Relaxed point defects in Hg5SeS4 (P3m1)

Each is one defect in a periodic cell, named by the atoms that it adds and removes. Nearby atoms may have rearranged, and its site needn't be the most stable one. Unless it was free, the lattice is the bulk crystal's, which may come from another functional.

One interstitial Co atom (CoHg40S32Se8, atomic moments summing to 1.1 μB), loosely relaxed in r2SCAN+rVV10:
81
Lattice="8.404 0 0 4.202 7.2781 0 0 0 34.3625" pbc="T T T"
S 8.643 2.54 0.928
S 6.495 6.234 0.9
S 10.7 6.218 0.86
S 4.451 2.561 0.992
Hg 7.772 2.088 3.24
Hg 5.743 5.693 3.224
Hg 9.979 5.74 3.201
Hg 3.546 2.046 3.298
S 6.023 3.482 4.329
S 10.22 3.512 4.309
S 8.161 7.087 4.294
S 12.352 7.116 4.261
Hg 0.548 0.356 6.577
Hg 4.78 0.371 6.599
Hg 2.72 3.998 6.605
Hg 6.944 4.011 6.608
S 8.709 2.598 7.648
S 10.789 6.249 7.636
S 6.583 6.261 7.614
S 4.486 2.598 7.674
Hg 5.789 5.756 9.925
Hg 3.602 2.075 9.965
Hg 7.88 2.102 9.962
Hg 10.111 5.796 10.012
S 6.101 3.522 10.976
S 8.226 7.133 11.026
S 12.449 7.164 11.004
S 10.302 3.529 11.058
Hg 6.962 4.066 13.241
Hg 4.746 0.552 13.295
Hg 2.859 3.882 13.342
Hg 0.4 0.241 13.492
S 10.741 6.222 14.186
S 8.683 2.609 14.366
S 6.578 6.235 14.422
S 4.553 2.618 14.565
Hg 7.703 2.515 16.609
Hg 6.021 5.446 16.695
Hg 10.846 6.234 16.686
Hg 3.544 2.011 16.967
Se 0.3 0.205 17.747
Se 10.308 3.836 17.754
Se 8.502 6.973 17.8
Se 6.086 3.484 18.286
Hg 2.851 3.767 20.132
Hg 4.695 0.613 20.156
Hg 8.374 0.016 20.303
Hg 7.395 4.272 20.863
S 10.525 6.068 21.226
Co 2.54 1.506 21.689
S 8.876 2.222 21.745
S 4.431 2.576 21.695
S 6.386 6.625 21.7
Hg 10.404 5.836 23.671
Hg 5.764 5.437 23.769
Hg 7.566 2.037 23.865
Hg 2.853 1.636 24.574
Se 5.673 3.257 25.112
Se 8.204 6.691 25.112
Se 12.408 7.045 25.079
Se 9.865 3.708 25.176
Hg 6.775 3.9 27.398
Hg 4.636 0.27 27.495
Hg 2.601 3.958 27.535
Hg 0.354 0.273 27.609
S 6.448 6.134 28.498
S 4.329 2.498 28.564
S 8.53 2.558 28.573
S 10.675 6.204 28.596
Hg 5.728 5.626 30.822
Hg 3.47 2.023 30.882
Hg 7.673 2.07 30.887
Hg 9.944 5.686 30.934
S 8.09 7.072 31.913
S 12.326 7.082 31.855
S 5.936 3.45 31.99
S 10.163 3.444 31.979
Hg 0.451 0.306 34.184
Hg 4.66 0.363 34.221
Hg 2.69 3.934 34.276
Hg 6.898 3.986 34.269

One interstitial Co atom (CoHg40S32Se8, charge +2, atomic moments summing to 2.7 μB), loosely relaxed in r2SCAN+rVV10:
81
Lattice="8.404 0 0 4.202 7.2781 0 0 0 34.3625" pbc="T T T"
Hg 2.694 3.94 0.005
S 6.438 6.241 0.839
S 10.641 6.245 0.827
S 4.455 2.573 1.014
S 8.659 2.575 0.998
Hg 7.76 2.138 3.338
Hg 5.941 5.766 3.252
Hg 10.176 5.798 3.256
Hg 3.543 2.113 3.358
S 8.256 7.133 4.244
S 12.451 7.147 4.222
S 6.039 3.559 4.365
S 10.246 3.576 4.359
Hg 0.474 0.35 6.598
Hg 4.751 0.399 6.58
Hg 2.816 4.012 6.643
Hg 7.057 4.048 6.62
S 6.594 6.3 7.582
S 10.793 6.279 7.614
S 4.554 2.605 7.711
S 8.764 2.602 7.668
Hg 3.562 2.021 9.926
Hg 7.831 2.138 9.936
Hg 5.871 5.682 9.859
Hg 10.195 5.807 9.993
S 12.509 7.162 10.912
S 10.32 3.53 11.049
S 8.266 7.108 11.027
S 6.109 3.528 11.054
Hg 4.823 0.632 13.21
Hg 3.012 3.878 13.228
Hg 7.143 4.151 13.218
Hg 0.463 0.268 13.317
S 10.823 6.231 14.076
S 8.79 2.599 14.342
S 6.636 6.306 14.408
S 4.688 2.669 14.541
Hg 7.762 2.413 16.524
Hg 11.008 6.18 16.498
Hg 6.135 5.471 16.638
Hg 3.492 1.947 16.722
Se 10.328 3.811 17.611
Se 8.572 6.947 17.601
Se 0.321 0.168 17.814
Se 6.109 3.444 18.212
Hg 4.484 0.533 19.953
Hg 2.737 3.689 20.006
Hg 7.93 0.015 20.206
Hg 7.526 3.793 20.389
S 10.29 5.909 21.2
S 6.251 6.046 21.256
Co 2.047 0.96 21.619
S 3.921 2.243 21.624
S 8.512 2.044 21.855
Hg 10.796 5.649 23.575
Hg 6.583 5.775 23.698
Hg 7.232 1.774 24.724
Hg 2.924 1.894 24.902
Se 4.256 6.855 25.047
Se 5.659 3.727 25.052
Se 8.473 7.023 25.055
Se 9.803 3.886 25.223
Hg 6.701 3.936 27.514
Hg 2.581 4.064 27.668
Hg 4.253 0.199 27.782
Hg 8.529 0.257 27.809
S 4.335 2.58 28.53
S 8.533 2.625 28.514
S 6.319 6.182 28.53
S 10.539 6.305 28.594
Hg 7.797 2.221 30.941
Hg 3.6 2.224 30.968
Hg 5.976 5.836 31.084
Hg 10.182 5.852 31.13
S 8.194 7.214 31.864
S 12.418 7.221 31.855
S 6.006 3.543 31.983
S 10.205 3.548 31.99
Hg 0.285 0.326 34.329
Hg 4.484 0.333 34.334
Hg 6.893 3.945 34.355
